Relaxed structures: Fm-3m Cu(100) on Fm-3m ZrN(100)

8 cells of Cu(100) on 5 of ZrN(100), with [010] along [01-3]; the film is strained by +1.4% and +1.4% in the plane and −2.1% along its normal. The learned potential PET-MAD placed the film on the substrate, for up to three pairs of terminations. DFT then relaxed up to 6 Å on each side of the interface, with the rest of the substrate held and the rest of the film rigid, and the same atoms of each slab alone.

The interface (Cu56N30Zr30), relaxed in r2SCAN+rVV10:
116
Lattice="3.2387 6.4773 0 -6.4773 3.2387 0 0 0 38.4" pbc="T T F"
N -6.473 3.24 7.074
N -3.234 3.24 7.074
N 0.004 3.24 7.074
N -3.234 6.478 7.074
N 0.004 6.478 7.074
Zr -1.618 1.62 7.278
Zr -4.856 4.858 7.278
Zr -1.618 4.858 7.278
Zr 1.621 4.858 7.278
Zr -1.618 8.097 7.278
N -1.617 1.619 9.429
N -4.856 4.857 9.429
N -1.617 4.857 9.429
N 1.621 4.857 9.429
N -1.617 8.096 9.429
Zr -3.239 3.237 9.462
Zr -0.001 3.237 9.462
Zr -3.239 6.476 9.462
Zr 0 6.476 9.462
Zr 3.238 6.476 9.462
N 0 0 11.739
Zr -1.619 1.619 11.739
N -3.239 3.239 11.739
N 0 3.239 11.739
Zr -4.858 4.858 11.739
Zr -1.619 4.858 11.739
Zr 1.619 4.858 11.739
N -3.239 6.477 11.739
N 0 6.477 11.739
Zr -1.619 8.097 11.739
Zr 0 0 14.029
N -1.619 1.619 14.029
Zr -3.239 3.239 14.029
Zr 0 3.239 14.029
N -4.858 4.858 14.029
N -1.619 4.858 14.029
N 1.619 4.858 14.029
Zr -3.239 6.477 14.029
Zr 0 6.477 14.029
N -1.619 8.097 14.029
Zr -1.62 1.625 16.325
Zr -4.858 4.858 16.306
Zr -1.618 4.852 16.325
Zr 1.625 4.859 16.325
Zr -1.625 8.096 16.325
N -3.238 3.236 16.389
N 0 3.241 16.389
N -3.236 6.477 16.389
N 0 6.477 16.381
N 3.236 6.477 16.389
N -4.858 4.858 18.463
N -1.643 1.632 18.562
N -1.595 4.845 18.563
N 1.633 4.882 18.563
N -1.632 8.072 18.562
Zr 0.007 0.027 18.711
Zr -3.265 3.245 18.71
Zr 0.027 3.231 18.71
Zr -3.245 6.451 18.71
Zr 0 6.477 18.658
Cu -1.949 1.534 20.68
Cu -1.295 4.939 20.678
Cu 1.538 5.182 20.679
Cu -1.534 7.767 20.679
Cu 0.169 2.583 21.257
Cu -5.83 3.403 21.259
Cu -3.409 3.882 21.259
Cu -3.889 6.302 21.257
Cu -0.002 6.471 22.298
Cu -1.619 3.234 22.746
Cu -3.239 8.09 22.746
Cu -0.942 0.815 22.823
Cu -4.06 2.293 22.825
Cu 0.821 4.173 22.822
Cu -2.301 5.65 22.824
Cu -4.859 4.853 22.982
Cu -2.455 1.595 24.547
Cu -0.035 2.446 24.545
Cu -5.692 3.198 24.545
Cu -3.205 4.019 24.546
Cu -0.785 4.871 24.546
Cu 1.6 5.686 24.547
Cu -4.026 6.505 24.546
Cu -1.602 7.255 24.547
Cu -0.81 0.804 26.287
Cu -4.049 2.423 26.287
Cu -1.62 3.233 26.287
Cu 0.809 4.042 26.287
Cu -4.859 4.852 26.287
Cu -2.43 5.662 26.287
Cu -0.001 6.471 26.287
Cu -3.239 8.091 26.287
Cu -2.43 1.614 28.001
Cu -0.001 2.424 28.001
Cu -5.668 3.233 28.001
Cu -3.239 4.043 28.001
Cu -0.81 4.853 28.001
Cu 1.619 5.662 28.001
Cu -4.049 6.472 28.001
Cu -1.62 7.282 28.001
Cu -0.812 0.803 29.746
Cu -4.051 2.422 29.746
Cu -1.622 3.232 29.746
Cu 0.807 4.042 29.746
Cu -4.86 4.851 29.746
Cu -2.431 5.661 29.746
Cu -0.002 6.47 29.746
Cu -3.241 8.09 29.746
Cu -2.432 1.613 31.428
Cu -0.003 2.423 31.428
Cu -5.671 3.232 31.428
Cu -3.242 4.042 31.428
Cu -0.813 4.852 31.428
Cu 1.616 5.661 31.428
Cu -4.051 6.471 31.428
Cu -1.622 7.281 31.428

The strained slab of Fm-3m Cu(100) alone (Cu56), relaxed in r2SCAN+rVV10:
56
Lattice="3.2387 6.4773 0 -6.4773 3.2387 0 0 0 24" pbc="T T F"
Cu -2.428 1.611 6.781
Cu 0.001 2.421 6.781
Cu -5.668 3.229 6.781
Cu -3.239 4.04 6.781
Cu -0.81 4.849 6.781
Cu 1.618 5.658 6.781
Cu -4.047 6.469 6.781
Cu -1.618 7.278 6.781
Cu -0.809 0.801 8.484
Cu -4.048 2.42 8.484
Cu -1.619 3.23 8.484
Cu 0.81 4.039 8.485
Cu -4.858 4.849 8.484
Cu -2.429 5.659 8.485
Cu 0 6.468 8.484
Cu -3.238 8.088 8.484
Cu -2.428 1.61 10.251
Cu 0 2.42 10.251
Cu -5.667 3.23 10.251
Cu -3.238 4.039 10.251
Cu -0.809 4.849 10.251
Cu 1.62 5.659 10.251
Cu -4.048 6.468 10.251
Cu -1.619 7.278 10.251
Cu -0.809 0.801 12
Cu -4.048 2.42 12
Cu -1.619 3.23 12
Cu 0.81 4.039 12
Cu -4.857 4.849 12
Cu -2.428 5.659 12
Cu 0.001 6.468 12
Cu -3.238 8.088 12
Cu -2.428 1.611 13.715
Cu 0.001 2.421 13.715
Cu -5.667 3.231 13.715
Cu -3.238 4.04 13.715
Cu -0.809 4.85 13.715
Cu 1.62 5.66 13.715
Cu -4.047 6.469 13.715
Cu -1.618 7.279 13.715
Cu -0.81 0.8 15.46
Cu -4.049 2.419 15.46
Cu -1.62 3.229 15.46
Cu 0.809 4.039 15.46
Cu -4.859 4.848 15.46
Cu -2.43 5.658 15.46
Cu -0.001 6.468 15.46
Cu -3.239 8.087 15.46
Cu -2.43 1.61 17.141
Cu -0.001 2.42 17.141
Cu -5.669 3.229 17.141
Cu -3.24 4.039 17.141
Cu -0.811 4.849 17.141
Cu 1.618 5.658 17.141
Cu -4.05 6.468 17.141
Cu -1.621 7.278 17.141
